Relaxed surfaces of KYHf2Te2O12 (P-3)

Miller indices refer to the conventional cell with roughly a = 5.3 Å, c = 10.5 Å. A slab's termination, or an adsorbate's site, needn't be the most stable one. Unless it was free, the lattice is the bulk crystal's, which may come from another functional.

A (10-12) slab (6 Hf, 3 K, 36 O, 6 Te and 3 Y atoms), relaxed in r2SCAN:
54
Lattice="5.3765 0 0 0 14.0871 0 0 0 25.4269" pbc="T T F"
O 2.598 5.277 6.933
O 1.71 11.277 8.261
O 0.872 -0.001 8.448
O 3.657 2.954 8.353
Te 2.314 4.39 8.446
O 1.225 2.83 8.796
O 4.358 10.619 8.902
Hf 0.171 12.401 8.969
O 0.754 5.267 9.131
K 0.071 7.998 9.089
Y 2.528 0.999 9.337
O 3.57 12.963 9.593
Hf 4.986 3.689 9.794
Te 2.798 11.153 9.789
O 3.347 4.937 9.948
O 2.201 9.384 10.169
O 4.422 1.735 10.493
O 1.147 12.005 10.696
O 1.575 0.882 11.449
O 4.422 8.022 11.632
O 3.541 11.011 11.622
O 0.427 3.483 11.665
Hf 2.726 9.052 12.099
Te 5.321 1.707 12.19
O 1.606 7.385 12.313
O 4.513 14.015 12.503
K 2.688 4.853 12.713
Y 0 11.897 12.713
O 0.863 9.778 12.924
O 3.771 2.321 13.114
Te 0.055 7.999 13.237
Hf 2.65 0.654 13.328
O 0.955 1.684 13.795
O 4.949 6.224 13.762
O 1.835 12.782 13.805
O 3.801 8.824 13.978
O 4.23 11.788 14.731
O 0.954 7.971 14.934
O 3.175 0.322 15.258
O 2.029 4.769 15.479
Hf 0.39 6.017 15.633
Te 2.578 12.64 15.638
O 1.806 10.83 15.834
Y 2.849 8.707 16.09
K 5.305 1.708 16.338
O 4.622 4.439 16.296
Hf 5.206 11.393 16.458
O 1.019 13.175 16.525
O 4.152 6.876 16.631
Te 3.063 5.316 16.981
O 4.504 9.707 16.979
O 1.719 6.752 17.074
O 3.666 12.516 17.166
O 2.779 4.429 18.494

A (12-33) slab (14 Hf, 7 K, 84 O, 14 Te and 7 Y atoms), relaxed in r2SCAN with the first 51 atoms held:
126
Lattice="11.8588 0 0 1.2188 14.1725 0 0 0 27.0736" pbc="T T F"
Te 9.291 6.34 11.413
O 5.158 6.512 11.422
O 7.953 4.902 11.469
O 10.661 7.648 11.574
O 10.504 4.911 11.73
O 7.821 1.717 11.751
Hf 9.334 3.277 11.916
Hf 3.744 1.718 12.008
Y 7.148 9.583 11.962
O 2.574 0.083 12.195
O 5.257 3.277 12.174
O 3.635 11.519 12.351
O 5.124 0.092 12.456
O 9.138 12.654 12.503
Te 5.006 12.827 12.512
O 10.732 2.035 12.678
K 1.219 4.994 12.75
O 3.565 7.953 12.822
O 9.172 9.897 13.043
Te 10.51 11.334 12.987
O 6.377 11.507 12.996
O 11.88 12.642 13.148
O 9.039 6.711 13.325
O 11.723 9.905 13.304
Y 7.148 0.405 13.537
Hf 10.552 8.271 13.491
Hf 4.963 6.712 13.583
O 6.476 8.272 13.748
O 3.792 5.078 13.769
O 3.635 2.341 13.925
O 6.343 5.086 14.03
O 9.138 3.476 14.078
Te 5.006 3.649 14.086
O 11.951 7.03 14.252
K 2.438 9.988 14.324
O 4.783 12.947 14.396
O 9.172 0.718 14.618
Te 10.51 2.156 14.562
O 6.377 2.328 14.57
O 11.88 3.464 14.723
O 11.723 0.727 14.879
O 10.258 11.705 14.9
Y 8.367 5.399 15.111
Hf 11.771 13.265 15.065
Hf 6.182 11.706 15.157
O 5.011 10.072 15.344
O 7.695 13.266 15.323
O 4.854 7.335 15.5
O 7.562 10.08 15.605
O 10.357 8.47 15.652
Te 6.224 8.643 15.661
O 8.877 9.095 7.887
O 6.577 11.824 7.859
O 1.193 6.785 8.005
O 2.684 1.137 8.067
Te 7.785 10.548 8.437
O 9.288 11.721 8.372
O 1.71 3.84 8.535
O 6.711 5.966 8.686
O 6.555 9.169 8.808
Y 5.224 13.445 8.81
Hf 2.441 5.835 8.864
Hf 7.801 7.469 8.919
O 3.594 12.077 8.984
O 4.184 4.029 9.106
O 4.009 7.237 9.096
Te 2.953 2.603 9.162
O 6.901 2.634 9.165
K 11.739 8.582 9.207
O 9.456 6.414 9.532
O 10.52 14.139 9.822
Te 7.997 1.373 9.901
O 8.01 14.066 9.896
O 4.276 1.399 10.012
O 9.483 2.568 10.036
Y 6.044 4.628 10.177
Hf 9.385 12.459 10.242
O 7.918 10.911 10.324
Hf 3.82 10.826 10.443
O 2.573 9.241 10.47
O 5.426 12.368 10.72
O 2.316 6.429 10.836
O 2.244 2.636 10.94
Te 3.736 7.743 10.888
O 7.894 7.706 10.994
O 5.082 9.256 10.976
K 11.816 0.171 11.082
O 10.781 11.274 11.095
K 2.47 0.771 15.757
O 4.737 3.703 15.999
O 10.431 5.73 16.143
O 7.62 7.281 16.106
Te 11.773 7.227 16.163
O 1.318 8.584 16.222
O 1.426 12.36 16.161
O 10.098 2.62 16.367
Hf 11.699 4.15 16.622
O 1.094 5.748 16.593
Hf 6.144 2.521 16.802
O 7.612 4.08 16.773
Y 9.493 10.368 16.829
O 6.053 12.371 17.091
O 11.229 13.578 17.09
O 5.012 0.825 17.237
O 7.528 0.908 17.206
Te 7.543 13.605 17.168
O 6.065 8.604 17.566
K 3.675 6.315 17.68
O 8.624 12.329 17.912
Te 12.559 12.41 17.916
O 11.567 7.712 17.993
O 11.392 10.917 17.956
O 11.909 2.931 18.115
Hf 7.764 7.504 18.138
Hf 1.183 9.179 18.147
Y 10.272 1.566 18.268
O 8.971 5.81 18.348
O 8.814 9.04 18.367
O 1.976 11.178 18.541
O 6.213 3.256 18.698
Te 7.71 4.431 18.654
K 4.534 10.455 18.69
O 2.693 8.47 18.883
O 12.815 13.841 19.058
O 6.614 5.906 19.155
O 8.914 3.155 19.251

A (11-22) slab (10 Hf, 5 K, 60 O, 10 Te and 5 Y atoms), relaxed in r2SCAN with the first 34 atoms held:
90
Lattice="9.3124 0 0 0 11.8588 0 0 0 28.2208" pbc="T T F"
O 1.752 3.565 12.285
O 7.47 3.635 12.425
O 3.061 9.039 12.572
O 4.746 3.792 12.733
Hf 3.104 4.963 12.826
Te 6.208 5.006 12.804
O 6.377 9.138 12.767
O 9.186 9.172 12.833
O 4.782 6.343 12.992
Te 7.76 10.51 13.021
Hf 1.552 10.552 12.999
O 7.592 6.377 13.058
O 9.222 11.723 13.091
O 1.595 6.476 13.253
O 6.498 0.021 13.4
O 2.904 0.092 13.539
K 0 2.438 14.11
Y 4.656 8.367 14.11
O 6.408 4.783 14.682
O 2.814 4.854 14.821
O 7.717 10.258 14.968
O 0.09 5.011 15.129
Te 1.552 6.224 15.2
Hf 7.76 6.182 15.222
O 1.721 10.357 15.163
O 4.53 10.391 15.229
O 0.126 7.562 15.388
Te 3.104 11.728 15.417
Hf 6.208 11.771 15.395
O 4.566 1.083 15.487
O 2.935 7.596 15.454
O 6.251 7.695 15.649
O 1.842 1.24 15.796
O 7.56 1.311 15.935
O 9.051 8.902 7.676
O 2.9 6.568 8.009
O 6.36 6.585 8.107
Hf 1.522 7.823 8.35
O 9.162 6.535 8.433
Te 7.731 7.777 8.452
O 6.574 9.29 8.622
O 2.718 9.449 8.723
O 2.794 3.464 9.221
K 8.776 0.271 9.276
Y 4.457 6.007 9.332
O 6.748 2.249 9.771
O 0.195 2.717 10.077
Hf 7.665 3.68 10.424
Te 1.552 3.979 10.434
O 7.699 7.836 10.365
O 1.579 7.989 10.406
O 4.462 7.988 10.413
Te 3.038 9.34 10.58
Hf 6.157 9.359 10.593
O 4.516 10.535 10.635
O 0.114 5.183 10.66
O 6.174 5.203 10.838
O 2.809 5.473 10.857
O 1.802 10.712 11.003
O 7.525 10.746 11.138
K 4.887 1.266 11.525
Y 0.004 7.143 11.81
Y 9.308 9.591 16.411
K 4.425 3.61 16.696
O 1.788 5.988 17.083
O 7.51 6.022 17.218
O 6.503 11.261 17.364
O 3.138 11.531 17.382
O 4.796 6.199 17.586
Hf 3.155 7.374 17.628
Te 6.275 7.394 17.64
O 9.198 11.551 17.561
Te 7.76 0.896 17.787
Hf 1.648 1.196 17.797
O 4.85 8.746 17.808
O 7.733 8.745 17.815
O 1.614 8.898 17.856
O 9.118 2.159 18.144
O 2.564 2.626 18.449
K 0.536 4.604 18.945
Y 4.856 10.727 18.889
O 6.519 1.411 19
O 6.594 7.285 19.498
O 2.739 7.444 19.599
Te 1.582 8.957 19.769
O 0.151 10.199 19.788
Hf 7.791 8.911 19.871
O 2.952 10.149 20.114
O 6.413 10.166 20.212
O 0.261 7.832 20.545

A (3-2-14) slab (16 Hf, 8 K, 96 O, 16 Te and 8 Y atoms), relaxed in r2SCAN with the first 64 atoms held:
144
Lattice="14.0871 0 0 6.156 12.8238 0 0 0 29.2072" pbc="T T F"
O 12.443 2.496 12.235
O 7.933 9.147 12.161
O 17.322 12.566 12.174
O 19.02 10.323 12.308
K 11.009 4.859 12.406
Y 7.044 11.271 12.406
O 9.154 12.218 12.505
O 9.575 7.222 12.578
O 10.852 9.976 12.639
O 14.085 0.571 12.652
Hf 6.831 4.61 12.789
O 13.542 5.851 12.927
O 15.056 3.18 13.033
Te 17.275 10.867 13.027
O 3.884 2.379 13.245
Te 7.821 7.516 13.251
O 11.554 12.533 13.35
Hf 12.109 0.95 13.489
O 4.855 4.989 13.626
O 14.244 8.408 13.639
O 15.521 11.162 13.699
O 15.942 6.165 13.773
K 7.931 0.701 13.871
Y 3.966 7.113 13.871
O 6.497 3.064 14.043
O 6.076 8.061 13.97
O 7.774 5.818 14.103
O 17.163 9.237 14.116
Hf 3.753 0.452 14.254
O 10.464 1.693 14.392
Te 14.197 6.71 14.492
O 18.134 11.846 14.498
Te 4.743 3.358 14.715
O 6.962 11.046 14.71
O 8.476 8.375 14.815
Hf 15.187 9.616 14.953
O 1.777 0.831 15.091
O 11.166 4.25 15.104
O 12.864 2.008 15.238
O 12.443 7.004 15.164
Y 14.975 2.955 15.336
K 11.009 9.367 15.336
O 2.998 3.903 15.434
O 9.575 11.73 15.508
O 4.696 1.66 15.568
O 14.085 5.079 15.581
Hf 6.831 9.118 15.719
O 13.542 10.359 15.857
Te 11.119 2.552 15.957
O 15.056 7.689 15.962
O 3.884 6.888 16.174
Te 7.821 12.024 16.18
O 5.398 4.217 16.28
Hf 12.109 5.458 16.418
O 8.088 0.093 16.569
O 9.365 2.846 16.629
O 4.855 9.497 16.556
O 15.942 10.674 16.702
K 7.931 5.209 16.801
Y 18.053 11.621 16.801
O 6.076 12.569 16.899
O 11.007 0.921 17.046
O 6.497 7.572 16.973
O 7.774 10.326 17.033
O 6.703 12.399 7.724
Te 6.455 10.684 8.572
O 14.162 12.181 8.554
O 2.839 1.835 8.722
O 6.165 2.192 9.037
O 7.719 4.653 9.039
O 18.723 10.9 9.104
Hf 1.369 0.724 9.186
O 4.794 5.887 9.307
O 17.286 8.102 9.272
K 16.677 12.787 9.46
Hf 6.845 0.211 9.641
Y 7.016 6.811 9.645
O 8.923 7.731 9.642
O 6.098 8.833 9.832
O 13.693 1.405 9.917
Te 7.346 3.218 10.106
O 7.231 11.551 10.111
Te 3.304 6.456 10.22
Hf 18.343 9.375 10.442
O 9.964 10.702 10.385
O 8.21 1.555 10.454
Y 3.851 2.55 10.517
O 4.751 0.514 10.634
O 15.54 6.587 10.604
O 14.245 3.905 10.732
K 14.14 9.228 11.022
O 12.653 11.532 11.007
O 1.868 1.604 11.081
O 5.828 3.713 11.129
O 3.068 4.744 11.109
Hf 9.675 8.767 11.081
O 16.649 10.092 11.404
Te 14.203 2.199 11.573
O 8.331 3.905 11.613
O 4.037 7.454 11.64
Te 10.88 11.764 11.688
O 6.885 6.537 11.819
O 11.585 8.994 11.812
Hf 15.195 5.081 12.023
Hf 3.745 4.987 17.185
O 7.355 1.074 17.396
O 12.055 3.531 17.388
Te 14.216 11.128 17.519
O 14.903 2.614 17.567
O 10.61 6.163 17.594
Te 4.737 7.869 17.634
O 8.447 12.8 17.803
Hf 9.265 1.301 18.126
O 15.873 5.324 18.099
O 13.113 6.355 18.079
O 17.072 8.464 18.126
K 4.8 0.84 18.185
O 12.443 11.36 18.2
O 4.695 6.163 18.475
O 3.4 3.481 18.603
O 14.189 9.554 18.573
Y 15.089 7.518 18.691
Hf 0.597 0.693 18.765
O 10.73 8.513 18.753
O 15.133 12.19 18.822
Te 15.636 3.612 18.988
Te 11.594 6.85 19.102
O 17.865 11.341 19.097
O 5.247 8.664 19.291
O 12.842 1.235 19.376
O 10.017 2.337 19.565
Y 11.924 3.257 19.563
Hf 12.095 9.857 19.566
K 8.419 10.105 19.747
O 1.654 1.966 19.935
O 14.146 4.181 19.9
Hf 17.571 9.344 20.021
O 6.374 11.992 20.104
O 11.221 5.415 20.168
O 12.775 7.876 20.17
O 16.101 8.233 20.486
Te 18.641 12.208 20.635
O 10.934 10.711 20.654
O 18.393 10.493 21.483

A (12-32) slab (14 Hf, 7 K, 84 O, 14 Te and 7 Y atoms), relaxed in r2SCAN with the first 52 atoms held:
126
Lattice="11.8588 0 0 -4.8751 13.3634 0 0 0 28.1865" pbc="T T F"
O 9.907 0.886 12.105
O 2.139 7.593 12.125
O -2.068 7.791 12.058
Hf 2.525 9.574 12.085
Te 10.51 2.752 12.221
O 3.13 5.037 12.29
Y 7.148 4.771 12.424
O 6.217 11.292 12.404
K -1.219 11.453 12.424
O 3.204 11.613 12.443
O -0.692 4.504 12.557
Te 3.787 6.789 12.626
O 0.299 1.949 12.722
O 4.389 8.655 12.742
O 4.505 1.751 12.789
Hf 6.896 13.331 12.762
O 7.569 8.363 13.202
O 5.509 6.142 13.315
O -3.287 12.754 13.728
Hf 6.182 1.174 13.755
O 8.689 5.849 13.775
O 0.92 12.556 13.794
Te -2.568 7.716 13.89
O 1.911 10.001 13.96
O 9.874 2.892 14.074
K 2.438 3.052 14.093
O 6.86 3.213 14.113
Y 5.929 9.734 14.093
O -1.911 9.467 14.227
Te 2.568 11.752 14.296
O 8.045 0.255 14.412
Hf -1.307 4.931 14.432
O -0.92 6.912 14.392
O 3.287 6.714 14.459
O 6.35 13.326 14.872
O 4.29 11.105 14.985
O 0.37 4.354 15.397
Hf 4.963 6.137 15.424
O 7.47 10.813 15.445
O 4.576 4.156 15.464
O 5.567 1.6 15.63
Te -3.787 12.679 15.56
O 8.655 7.855 15.744
Y 9.586 1.334 15.763
K 1.219 8.016 15.763
O 5.641 8.176 15.782
O 1.746 1.067 15.896
Te 6.224 3.352 15.966
O 6.827 5.218 16.081
Hf -2.525 9.894 16.102
O 2.068 11.677 16.129
O -2.139 11.875 16.062
O -1.483 13.292 7.824
O 2.335 8.803 8.028
O 6.255 6.78 8.244
O 0.25 10.818 8.336
O 9.484 5.26 8.697
Hf -0.006 12.899 8.765
O 3.321 5.676 8.947
K 1.525 1.188 9.047
Te 7.795 6.088 9
Y 4.215 7.626 8.992
O 7.224 4.293 9.14
Te 1.811 10.183 9.144
O 5.722 1.429 9.194
O 8.751 1.451 9.171
O 8.662 7.781 9.171
O 2.317 11.994 9.246
Hf 9.021 3.268 9.532
O 5.337 11.848 9.679
O 3.396 9.602 10.176
O 3.417 2.622 10.319
O -0.95 2.947 10.365
Hf 3.872 4.588 10.448
O 6.278 9.273 10.441
Te 6.734 11.119 10.602
Y 3.583 13.245 10.587
O -3.357 10.408 10.734
O -0.591 13.304 10.692
K -0.081 6.49 10.795
O 0.929 9.843 10.801
Te 5.029 1.714 10.924
O 7.48 6.356 10.875
O 4.605 6.634 10.914
O -4.329 12.852 10.882
Hf 8.141 8.389 11.022
O 5.607 3.637 11.14
O 8.749 3.431 11.57
O 6.747 1.121 11.692
O 9.987 4.984 16.494
O 7.985 2.674 16.616
O -0.732 2.468 17.046
Hf 3.718 11.079 17.164
Te -0.154 4.391 17.263
O 4.329 6.616 17.305
O -4.605 12.834 17.273
O 4.378 13.112 17.312
O -0.929 9.625 17.385
K 0.081 12.979 17.392
O 0.591 6.164 17.494
O 3.357 9.06 17.453
Y 8.276 6.223 17.6
Te 5.125 8.349 17.585
Hf 1.003 1.517 17.739
O 5.581 10.196 17.746
O 5.825 3.157 17.822
O 1.458 3.483 17.868
O -3.396 9.867 18.011
O 6.522 7.62 18.508
Hf 7.713 2.836 18.654
O -2.317 7.474 18.941
O 9.51 1.812 19.046
O -0.847 4.676 18.993
O 7.983 4.654 19.016
Te -1.811 9.286 19.042
O 3.197 11.688 19.016
K 3.35 4.917 19.14
Te 8.939 0.017 19.186
O 1.554 0.429 19.24
Y -4.215 11.842 19.195
Hf 0.006 6.569 19.421
O 7.25 0.845 19.49
O -0.25 8.65 19.851
O 5.604 12.688 19.942
O -2.335 10.665 20.158
O 1.483 6.176 20.363

A (11-20) slab (8 Hf, 4 K, 48 O, 8 Te and 4 Y atoms), relaxed in r2SCAN with the first 26 atoms held:
72
Lattice="9.3124 0 0 0 10.57 0 0 0 25.856" pbc="T T F"
O 0.09 1.832 10.971
K 4.656 0 11.584
Hf 7.76 2.833 11.584
Te 1.552 2.881 11.584
Y 4.656 5.285 11.584
Hf 1.552 7.737 11.584
Te 7.76 7.689 11.584
O 9.222 8.738 12.197
O 0.126 3.988 12.358
O 2.935 3.988 12.432
O 6.498 8.738 12.543
O 6.251 3.988 12.65
O 2.904 8.738 12.7
O 1.752 1.832 13.156
O 7.717 6.582 13.206
O 7.47 1.832 13.313
O 1.721 6.582 13.424
O 4.53 6.582 13.498
O 4.746 1.832 13.659
K 0 0 14.272
Hf 3.104 2.833 14.272
Te 6.208 2.881 14.272
Y 0 5.285 14.272
Te 3.104 7.689 14.272
Hf 6.208 7.737 14.272
O 4.566 8.738 14.885
O 7.539 3.528 7.681
O 1.823 1.949 7.758
O 4.901 2.279 7.967
O 7.62 6.552 8.019
O 1.747 6.4 8.062
O 4.568 6.224 8.433
Hf 3.02 2.747 8.843
O 4.4 8.691 8.756
K 0.287 0.131 8.891
Te 6.256 3.154 8.925
Y 9.08 5.247 8.858
Te 3.095 7.319 8.917
Hf 6.221 7.464 8.895
O 4.818 3.969 9.84
O 1.903 8.587 9.752
O 1.572 3.968 9.952
O 7.463 8.707 9.987
O 7.469 4.242 10.121
O 6.669 1.781 10.15
O 2.817 1.789 10.622
O 3.056 6.534 10.661
O 9.164 6.59 10.792
O 6.264 6.654 10.779
O 7.705 3.916 15.077
O 4.804 3.98 15.065
O 1.6 4.036 15.195
O 1.84 8.781 15.234
O 6.499 6.328 15.735
O 7.299 8.789 15.706
O 6.505 1.863 15.869
O 3.084 6.602 15.904
O 9.151 6.601 16.017
O 2.753 1.983 16.104
Te 1.561 3.251 16.939
Te 7.713 7.416 16.931
Hf 7.747 3.106 16.961
Y 4.888 5.323 16.998
Hf 1.637 7.823 17.013
K 4.37 10.439 16.966
O 0.256 1.879 17.1
O 0.088 4.346 17.423
O 6.349 4.018 17.837
O 2.909 4.17 17.794
O 9.067 8.291 17.889
O 2.833 8.621 18.098
O 6.429 7.042 18.175

A (11-21) slab (16 Hf, 8 K, 96 O, 16 Te and 8 Y atoms), relaxed in r2SCAN with the first 58 atoms held:
144
Lattice="11.8588 0 0 -4.5461 17.129 0 0 0 26.0817" pbc="T T F"
Te 10.51 2.264 11.146
Hf 1.131 7.955 11.134
Te 2.307 10.828 11.146
Hf 4.787 16.52 11.134
O 11.01 0.461 11.481
O 5.567 5.844 11.508
O 2.807 9.025 11.481
O -2.635 14.408 11.508
O 3.357 0.57 11.659
Y 9.586 6.033 11.738
O 7.014 9.134 11.659
Y 1.383 14.598 11.738
O 0.299 2.932 11.817
O 3.955 11.497 11.817
O 4.505 3.041 11.995
O 1.746 6.223 11.968
O 8.162 11.606 11.995
O 5.402 14.787 11.968
Te 5.006 1.238 12.331
Hf 6.182 4.111 12.343
Te 8.662 9.803 12.331
Hf -2.021 12.676 12.343
O 6.728 2.054 12.808
O -1.475 10.618 12.808
O 9.298 8.027 12.88
O 1.095 16.592 12.88
O 9.907 2.567 12.991
K 4.875 8.044 13.041
O 1.705 11.132 12.991
K -3.327 16.609 13.041
O 8.045 4.957 13.091
O -0.157 13.521 13.091
O 0.452 8.061 13.202
O 4.109 16.626 13.202
O -0.634 5.47 13.274
O 3.022 14.035 13.274
Hf -0.088 3.413 13.739
Hf 3.569 11.977 13.739
Te 1.088 6.286 13.751
Te 4.745 14.85 13.751
O 4.348 1.301 14.113
O 1.588 4.483 14.087
O 8.005 9.866 14.113
O 5.245 13.047 14.087
Y 8.367 1.491 14.344
O 5.795 4.592 14.265
Y 0.164 10.055 14.344
O -2.407 13.156 14.265
O 2.736 6.954 14.422
O 6.393 15.519 14.422
O 0.527 1.68 14.574
O 6.943 7.063 14.6
O 4.183 10.245 14.574
O -1.259 15.628 14.6
Te 7.443 5.26 14.936
Hf 8.619 8.133 14.948
Te -0.759 13.825 14.936
Hf 0.417 16.698 14.948
O 8.68 3.202 7.968
O 0.428 11.795 8.017
O 7.315 0.078 8.065
K 0.406 0.327 8.136
O -0.869 8.61 8.067
O 0.248 5.159 8.27
O 9.804 6.088 8.289
O 3.909 13.774 8.266
O 1.587 14.661 8.321
O -2.559 13.32 8.436
O 5.724 4.617 8.505
Hf 10.23 4.075 8.614
Te -0.384 6.923 8.645
Hf 2.03 12.606 8.609
Te 3.247 15.514 8.641
O 7.14 10.255 8.719
O 2.914 1.543 8.777
Y -0.995 10.677 9.144
O 5.024 16.075 9.148
Y 7.228 2.199 9.155
O 1.364 7.444 9.178
O 5.887 7.425 9.165
O -2.374 16.007 9.243
O 11.153 2.341 9.34
O 2.943 10.932 9.357
Hf 3.716 0.205 9.721
Hf 7.413 8.763 9.7
Te 6.384 5.729 9.782
Te -1.838 14.276 9.785
K 5.991 12.247 10.029
K 2.357 3.833 10.129
O 8.041 6.541 10.205
O -0.205 15.137 10.208
O 5.592 1.015 10.45
O 7.154 4.018 10.542
O -0.754 7.08 10.514
O 9.308 9.491 10.513
O -1.112 12.565 10.49
O 2.907 15.685 10.515
O 9.939 4.107 10.63
O 1.713 12.685 10.636
O 8.799 1.473 10.651
O 0.585 10.026 10.661
O 9.154 6.051 15.431
O -0.165 11.968 15.446
O 0.962 14.627 15.42
O 8.013 3.417 15.452
O 10.799 3.506 15.54
O 6.848 0.443 15.568
O 0.502 6.509 15.632
O -1.359 8.968 15.567
O 2.66 12.088 15.592
O 4.098 15.162 15.569
O 9.912 0.983 15.877
O 1.753 9.516 15.874
K 3.737 3.691 15.953
K 7.416 12.406 16.053
Te -0.29 1.795 16.3
Te 3.386 10.377 16.297
Hf 2.378 7.319 16.36
Hf 5.994 15.89 16.381
O 6.8 5.183 16.741
O -1.395 13.721 16.724
O 3.922 8.646 16.839
O 0.207 0.099 16.917
O 4.73 0.08 16.903
Y -1.135 5.325 16.927
O 8.383 8.578 16.934
Y 2.542 13.976 16.938
O 3.18 5.981 17.305
Te 6.478 0.6 17.437
Te -1.699 9.139 17.441
O 6.267 14.398 17.362
Hf 7.722 3.449 17.468
Hf -0.482 12.047 17.473
O 0.369 2.907 17.577
O 4.107 11.333 17.645
O 8.148 1.436 17.792
O 5.846 2.364 17.812
O -0.039 9.992 17.761
O -2.362 10.879 17.816
K 5.688 7.197 17.946
O -1.221 7.446 18.016
O 2.417 16.043 18.015
O 9.273 4.322 18.113
O 1.119 12.858 18.064

A (01-12) slab (6 Hf, 3 K, 36 O, 6 Te and 3 Y atoms), relaxed in r2SCAN with the first 18 atoms held:
54
Lattice="5.3765 0 0 0 14.0871 0 0 0 25.238" pbc="T T F"
O 4.763 4.393 11.34
O 3.536 7.208 11.274
O 1.116 13.871 11.651
Hf 0 6.23 11.911
O 1.914 11.178 11.856
Te 2.688 12.951 12.195
O 1.066 8.094 12.28
O 3.648 0.486 12.448
K 2.688 3.078 12.619
Y 0 10.122 12.619
O 1.729 5.67 12.79
Te 2.688 7.292 13.043
O 4.31 12.149 12.958
Hf 0 14.013 13.327
O 3.462 9.065 13.382
O 4.261 6.372 13.587
O 0.613 1.763 13.898
O 1.84 13.035 13.964
O 2.188 1.384 7.87
O 1.139 4.457 7.944
O 3.787 10.695 8.162
O 4.567 8.105 8.317
Hf 2.635 3.035 8.478
O 3.87 5.123 8.796
O 0.886 11.32 8.752
K 0.087 0.195 8.89
Te 5.246 9.712 8.874
O 4.552 2.668 9.102
Y 2.727 6.88 9.224
Te 0.084 4.267 9.521
O 1.572 9.012 9.452
Hf 2.616 10.979 9.769
O 0.804 6.104 9.991
O 1.593 3.288 10.2
O 3.272 12.75 10.372
O 4.422 9.957 10.56
O 0.955 10.286 14.678
O 2.104 7.493 14.866
O 3.783 2.868 15.038
O 4.573 0.052 15.247
Hf 2.761 9.264 15.469
Te 5.293 1.889 15.716
O 3.805 11.231 15.786
Y 2.649 13.363 16.014
O 0.824 3.488 16.136
K 5.289 5.961 16.348
O 1.506 1.033 16.442
Te 0.13 10.531 16.364
O 4.491 8.923 16.486
Hf 2.741 3.121 16.76
O 0.81 12.138 16.921
O 1.589 9.548 17.076
O 4.237 1.699 17.294
O 3.188 4.772 17.368

A (01-11) slab (12 Hf, 6 K, 72 O, 12 Te and 6 Y atoms), relaxed in r2SCAN:
108
Lattice="10.753 0 0 -2.6882 11.5501 0 0 0 28.3432" pbc="T T F"
O 1.276 9.04 7.883
O 6.495 8.693 7.992
O 2.424 4.178 8.194
Te 8.117 7.662 8.175
O 9.097 4.017 8.27
Te 2.832 7.9 8.258
Y 0.192 4.898 8.39
O 1.652 2.963 8.481
O -1.69 9.25 8.611
O -0.702 6.839 8.728
O 3.875 9.322 8.84
O 4.28 6.744 8.894
O 7.847 1.558 9.247
Hf 0.058 8.612 9.449
Hf 5.495 8.214 9.663
K 10.253 0.114 9.783
Hf 8.21 3.327 9.909
O 6.436 4.495 9.866
O 1.867 7.459 9.855
K 5.748 0.151 10.035
O 7.433 7.293 9.953
Hf 2.751 3.507 10.215
O 1.066 4.878 10.369
O 4.49 2.601 10.56
O 10.037 2.635 10.706
O 5.898 9.899 10.713
O 0.746 10.085 10.677
O 3.864 5.011 11.115
O 9.211 4.953 11.283
Te 5.563 3.968 11.447
O -0.694 8.102 11.449
O 7.044 2.799 11.687
O 4.539 7.96 11.654
O 1.696 2.948 11.824
Te 0.051 3.975 11.783
Y 2.568 6.709 12.002
Y 8.245 6.768 12.149
O -1.494 10.706 12.075
O 3.75 10.594 12.337
O 6.301 5.536 12.428
Te 0.061 9.639 12.396
Te 5.319 9.54 12.492
O 0.732 5.523 12.786
O 7.012 8.608 12.886
O 1.621 8.58 12.958
O 6.292 11.073 13.085
O 4.879 3.537 13.186
O 0.992 11.047 13.258
O -0.546 3.403 13.481
Hf 8.066 10.337 13.655
O -0.906 9.115 14.032
Hf 2.669 10.176 14.008
K 7.936 1.845 14.12
O 3.505 6.197 14.088
K 2.817 1.91 14.223
Hf 5.395 5.128 14.335
O 8.971 6.189 14.311
O 4.559 9.108 14.255
Hf -0.002 4.967 14.688
O 0.546 0.351 14.863
O 7.072 4.257 15.085
O 5.874 0.217 15.157
O 1.773 4.231 15.258
O 6.444 6.724 15.385
O 1.053 6.696 15.458
O 7.333 9.782 15.557
Te 8.004 5.665 15.948
Te 2.746 5.764 15.851
O 1.764 9.768 15.915
O 4.315 4.71 16.006
Y -0.18 8.537 16.194
O 9.559 4.598 16.268
Y 5.497 8.595 16.342
O 9.057 0.806 16.519
Te 8.013 11.329 16.56
O 3.709 0.955 16.657
O 3.526 7.344 16.69
O 8.758 7.202 16.894
Te 2.502 11.336 16.896
O -1.147 10.351 17.06
O 4.201 10.293 17.229
O 0.716 1.119 17.638
O 2.167 5.405 17.63
O 7.318 5.219 17.667
O 6.263 1.153 17.783
O 6.999 10.426 17.974
Hf 8.002 0.247 18.129
K 5.005 3.603 18.308
Hf 2.543 0.427 18.434
O 0.632 8.011 18.39
O 6.198 7.845 18.488
O 1.628 10.809 18.477
K 0.5 3.64 18.56
Hf 2.57 7.09 18.68
Hf 8.007 6.693 18.894
O 2.906 2.196 19.097
O 3.785 8.56 19.45
O 4.189 5.982 19.503
O 8.767 8.466 19.615
O -0.998 6.055 19.732
O 9.101 0.791 19.863
Y 7.872 10.406 19.953
Te 5.233 7.404 20.085
O 5.641 11.126 20.149
O -1.032 11.288 20.074
Te -0.052 7.642 20.168
O 1.569 6.612 20.351
O 6.789 6.265 20.46
